Relaxed structures: Pnnm PtGe2(101) on I41/amd HfSiO4(100)

1 cell of PtGe2(101) on 1 of HfSiO4(100), with [010] along [001]; the film is strained by +1.4% and −4.1% in the plane and +2.0% along its normal. The learned potential PET-MAD placed the film on the substrate, for up to three pairs of terminations. DFT then relaxed up to 6 Å on each side of the interface, with the rest of the substrate held and the rest of the film rigid, and the same atoms of each slab alone.

The interface (20 Ge, 12 Hf, 48 O, 10 Pt and 12 Si atoms), relaxed in r2SCAN+rVV10:
102
Lattice="5.9625 0 0 0 6.557 0 0 0 46.08" pbc="T T F"
O 5.711 0.001 7.074
O 4.722 3.277 7.074
O 3.362 1.182 8.128
O 1.109 2.094 8.126
Si 5.926 3.277 8.131
O 1.108 4.462 8.125
O 3.361 5.371 8.125
Si 4.507 6.555 8.131
Hf 3.05 3.277 8.308
Hf 1.419 6.556 8.308
O 4.947 3.279 9.48
O 5.487 6.555 9.479
O 2.587 3.279 10.327
O 1.883 6.555 10.328
Hf 5.941 0 11.531
O 4.043 1.214 11.543
O 0.427 2.063 11.543
Si 1.5 3.277 11.54
Hf 4.493 3.279 11.531
O 0.428 4.492 11.544
O 4.044 5.342 11.543
Si 2.972 6.556 11.539
O 1.904 0 12.755
O 2.567 3.279 12.755
O 5.549 0 13.606
O 4.886 3.279 13.606
Hf 1.491 0 14.82
Si 4.472 0 14.82
O 3.395 1.213 14.82
O 1.077 2.065 14.82
Si 0 3.279 14.82
Hf 2.981 3.279 14.82
O 1.077 4.492 14.82
O 3.395 5.344 14.82
O 5.549 0 16.033
O 4.886 3.279 16.033
O 1.904 0 16.885
O 2.567 3.279 16.885
Hf 0 0 18.098
Si 2.981 0 18.098
O 4.058 1.213 18.098
O 0.414 2.065 18.098
Si 1.491 3.279 18.098
Hf 4.472 3.279 18.098
O 0.414 4.492 18.098
O 4.058 5.344 18.098
O 1.904 0 19.311
O 2.567 3.279 19.311
O 5.549 0 20.163
O 4.886 3.279 20.163
O 3.405 1.213 21.382
O 1.068 2.06 21.375
Hf 2.975 3.278 21.374
Si 5.96 3.276 21.376
O 1.069 4.491 21.369
O 3.403 5.342 21.373
Hf 1.497 6.554 21.38
Si 4.479 6.555 21.382
O 4.882 3.282 22.595
O 5.556 6.544 22.601
O 2.547 3.295 23.42
O 1.922 6.536 23.437
O 4.065 1.193 24.647
Hf 4.463 3.264 24.637
Hf 5.961 0.004 24.668
O 0.429 2.065 24.656
Si 1.523 3.28 24.695
O 0.399 4.469 24.731
O 4.089 5.346 24.693
Si 2.985 6.536 24.669
O 2.687 3.282 25.815
O 1.841 6.508 25.818
Ge 5.737 2.78 27.682
Ge 1.428 6.114 27.691
Pt 5.125 0.466 27.917
Pt 2.053 3.719 28.002
Ge 4.312 4.736 28.409
Ge 2.884 1.373 28.579
Ge 5.839 0.642 30.336
Ge 1.399 3.875 30.306
Pt 5.098 4.807 30.854
Pt 2.155 1.504 30.964
Ge 4.418 2.456 31.291
Ge 2.83 5.711 31.279
Ge 1.387 2.582 33.047
Ge 5.799 5.855 33.044
Pt 2.102 0.204 33.517
Pt 5.081 3.478 33.515
Ge 4.368 1.101 33.983
Ge 2.82 4.385 33.984
Ge 1.36 1.117 35.733
Ge 5.822 4.393 35.731
Pt 5.082 2.061 36.211
Pt 2.1 5.342 36.211
Ge 2.793 2.938 36.6
Ge 4.391 6.213 36.602
Ge 5.847 1.626 38.664
Ge 1.337 4.9 38.661
Pt 2.115 2.585 38.941
Pt 5.075 5.867 38.944
Ge 2.815 0.259 38.991
Ge 4.374 3.542 38.995

The strained slab of Pnnm PtGe2(101) alone (20 Ge and 10 Pt atoms), relaxed in r2SCAN+rVV10:
30
Lattice="5.9625 0 0 0 6.557 0 0 0 24" pbc="T T F"
Ge 1.357 0.104 6.604
Pt 5.048 1.035 6.616
Ge 5.737 3.384 6.607
Pt 2.047 4.312 6.617
Ge 2.832 2.009 6.848
Ge 4.262 5.289 6.846
Ge 5.756 0.587 8.947
Ge 1.343 3.866 8.949
Pt 2.079 1.475 9.318
Pt 5.019 4.753 9.315
Ge 4.315 2.405 9.771
Ge 2.783 5.685 9.772
Ge 1.344 2.493 11.523
Ge 5.756 5.766 11.52
Pt 2.059 0.116 11.993
Pt 5.038 3.389 11.99
Ge 4.325 1.012 12.458
Ge 2.777 4.296 12.46
Ge 1.317 1.028 14.209
Ge 5.779 4.304 14.206
Pt 5.039 1.972 14.686
Pt 2.057 5.253 14.686
Ge 2.75 2.849 15.075
Ge 4.348 6.125 15.077
Ge 5.804 1.537 17.139
Ge 1.294 4.811 17.136
Pt 2.072 2.496 17.417
Pt 5.032 5.778 17.419
Ge 2.772 0.17 17.467
Ge 4.33 3.453 17.47
